Relaxed crystal structures

Dy2OS2 (P21/c), relaxed in r2SCAN:
{"group": "P2_1/c", "cell": {"a": 8.253, "b": 6.88, "c": 6.847, "beta": 99.44}, "sites": [["Dy", "4e", 0.0762, 0.1436, 0.3216], ["Dy", "4e", 0.3613, 0.5537, 0.2496], ["O", "4e", 0.1166, 0.0871, 0.6496], ["S", "4e", 0.1801, 0.6342, 0.5754], ["S", "4e", 0.4236, 0.223, 0.4697]]}

Yb2OF2 (P-3m1), relaxed in r2SCAN:
{"group": "P-3m1", "cell": {"a": 3.627, "c": 6.138}, "sites": [["Yb", "2d", "1/3", "2/3", 0.217], ["O", "1a", 0, 0, 0], ["F", "2d", "1/3", "2/3", 0.6256]]}

Th2As2O (P21/c), relaxed in r2SCAN:
{"group": "P2_1/c", "cell": {"a": 8.737, "b": 7.383, "c": 7.284, "beta": 98.14}, "sites": [["Th", "4e", 0.0824, 0.1262, 0.3055], ["Th", "4e", 0.3648, 0.5585, 0.2474], ["O", "4e", 0.1081, 0.0901, 0.6502], ["As", "4e", 0.1693, 0.6581, 0.5454], ["As", "4e", 0.4119, 0.2273, 0.4747]]}

Ca2OF2 (P-3m1), relaxed in r2SCAN:
{"group": "P-3m1", "cell": {"a": 3.6, "c": 6.056}, "sites": [["Ca", "2d", "1/3", "2/3", 0.2209], ["O", "1a", 0, 0, 0], ["F", "2d", "1/3", "2/3", 0.6327]]}
